Relaxed structures: Fm-3m Ar(100) on Pm-3m ScF3(100)

5 cells of Ar(100) on 4 of ScF3(100), with [031] along [001]; the film is strained by −1.5% and −1.5% in the plane and +2.4% along its normal. The learned potential PET-MAD placed the film on the substrate, for up to three pairs of terminations. DFT then relaxed up to 6 Å on each side of the interface, with the rest of the substrate held and the rest of the film rigid, and the same atoms of each slab alone.

The interface (Ar35F60Sc20), relaxed in r2SCAN+rVV10:
115
Lattice="0 8.0631 0 -8.0631 0 0 0 0 53.76" pbc="T T F"
F -8.052 0.033 7.067
F -4.021 4.065 7.067
Sc -4.032 4.031 8.897
Sc -0.001 8.062 8.897
F -2.065 0.011 8.98
F -4.051 1.966 8.973
F -8.057 2.064 8.999
F -6.097 4.043 8.98
F -1.969 4.018 9
F -0.019 5.997 8.973
F -4.025 6.095 8.999
F -6 8.05 9
Sc -0.001 4.03 9.197
Sc -4.033 8.062 9.197
F -4.028 0.009 11.121
F -0.006 0.002 11.092
F -8.059 4.041 11.121
F -4.037 4.034 11.092
F -6.047 0 13.113
Sc -4.032 0 13.113
F -2.016 0 13.113
Sc 0 0 13.113
F -4.032 2.016 13.113
F 0 2.016 13.113
F -6.047 4.032 13.113
Sc -4.032 4.032 13.113
F -2.016 4.032 13.113
Sc 0 4.032 13.113
F -4.032 6.047 13.113
F 0 6.047 13.113
F -4.032 0 15.129
F 0 0 15.129
F -4.032 4.032 15.129
F 0 4.032 15.129
F -6.047 0 17.145
Sc -4.032 0 17.145
F -2.016 0 17.145
Sc 0 0 17.145
F -4.032 2.016 17.145
F 0 2.016 17.145
F -6.047 4.032 17.145
Sc -4.032 4.032 17.145
F -2.016 4.032 17.145
Sc 0 4.032 17.145
F -4.032 6.047 17.145
F 0 6.047 17.145
F -4.032 0 19.16
F 0 0 19.16
F -4.032 4.032 19.16
F 0 4.032 19.16
F -6.047 0 21.176
Sc -4.032 0 21.176
F -2.016 0 21.176
Sc 0 0 21.176
F -4.032 2.016 21.176
F 0 2.016 21.176
F -6.047 4.032 21.176
Sc -4.032 4.032 21.176
F -2.016 4.032 21.176
Sc 0 4.032 21.176
F -4.032 6.047 21.176
F 0 6.047 21.176
F -4.033 0.003 23.198
F -0.005 0.018 23.177
F -4.034 4.026 23.18
F -0.005 4.028 23.198
Sc -0.007 0.005 25.1
Sc -4.04 4.032 25.119
F -6.018 4.109 25.245
F -3.962 6.01 25.24
Sc -4.038 0 25.342
F -1.975 0.082 25.285
F -7.994 1.973 25.303
F -4.117 2.055 25.264
F -2.063 3.952 25.258
Sc -0.009 4.037 25.342
F -0.086 6.099 25.263
F -6.101 7.987 25.281
F -0.002 4.069 27.185
F -4.04 8.047 27.185
Ar -4.097 4.098 27.979
Ar -1.14 5.715 29.825
Ar -5.76 7.148 29.82
Ar -2.562 1.095 29.873
Ar -7.192 2.511 29.863
Ar -0.085 0.146 32.57
Ar -4.91 1.756 32.608
Ar -1.687 3.382 32.608
Ar -6.554 4.966 32.602
Ar -3.322 6.609 32.612
Ar -2.493 0.963 35.251
Ar -7.331 2.576 35.251
Ar -4.106 4.188 35.251
Ar -0.881 5.801 35.251
Ar -5.719 7.414 35.251
Ar -0.074 0.157 37.901
Ar -4.912 1.769 37.901
Ar -1.687 3.382 37.901
Ar -6.525 4.995 37.901
Ar -3.3 6.607 37.901
Ar -2.493 0.963 40.552
Ar -7.331 2.576 40.552
Ar -4.106 4.188 40.552
Ar -0.881 5.801 40.552
Ar -5.719 7.414 40.552
Ar -0.084 0.145 43.378
Ar -4.922 1.758 43.378
Ar -1.696 3.371 43.378
Ar -6.534 4.983 43.378
Ar -3.309 6.596 43.378
Ar -2.53 0.935 46.146
Ar -7.368 2.548 46.146
Ar -4.143 4.161 46.146
Ar -0.917 5.773 46.146
Ar -5.755 7.386 46.146

The strained slab of Fm-3m Ar(100) alone (Ar35), relaxed in r2SCAN+rVV10:
35
Lattice="0 8.0631 0 -8.0631 0 0 0 0 30.24" pbc="T T F"
Ar -1.895 1.286 6.913
Ar -6.742 2.899 6.911
Ar -3.519 4.509 6.91
Ar -0.29 6.121 6.92
Ar -5.139 7.727 6.9
Ar -7.514 0.488 9.683
Ar -4.286 2.105 9.669
Ar -1.071 3.716 9.683
Ar -5.919 5.322 9.673
Ar -2.672 6.943 9.675
Ar -1.827 1.331 12.445
Ar -6.665 2.943 12.445
Ar -3.44 4.556 12.445
Ar -0.215 6.168 12.445
Ar -5.052 7.781 12.445
Ar -7.471 0.524 15.096
Ar -4.246 2.137 15.096
Ar -1.021 3.749 15.096
Ar -5.859 5.362 15.096
Ar -2.634 6.975 15.096
Ar -1.827 1.331 17.746
Ar -6.665 2.943 17.746
Ar -3.44 4.556 17.746
Ar -0.215 6.168 17.746
Ar -5.052 7.781 17.746
Ar -7.481 0.513 20.572
Ar -4.255 2.126 20.572
Ar -1.03 3.738 20.572
Ar -5.868 5.351 20.572
Ar -2.643 6.963 20.572
Ar -1.864 1.303 23.34
Ar -6.702 2.916 23.34
Ar -3.477 4.528 23.34
Ar -0.251 6.141 23.34
Ar -5.089 7.753 23.34
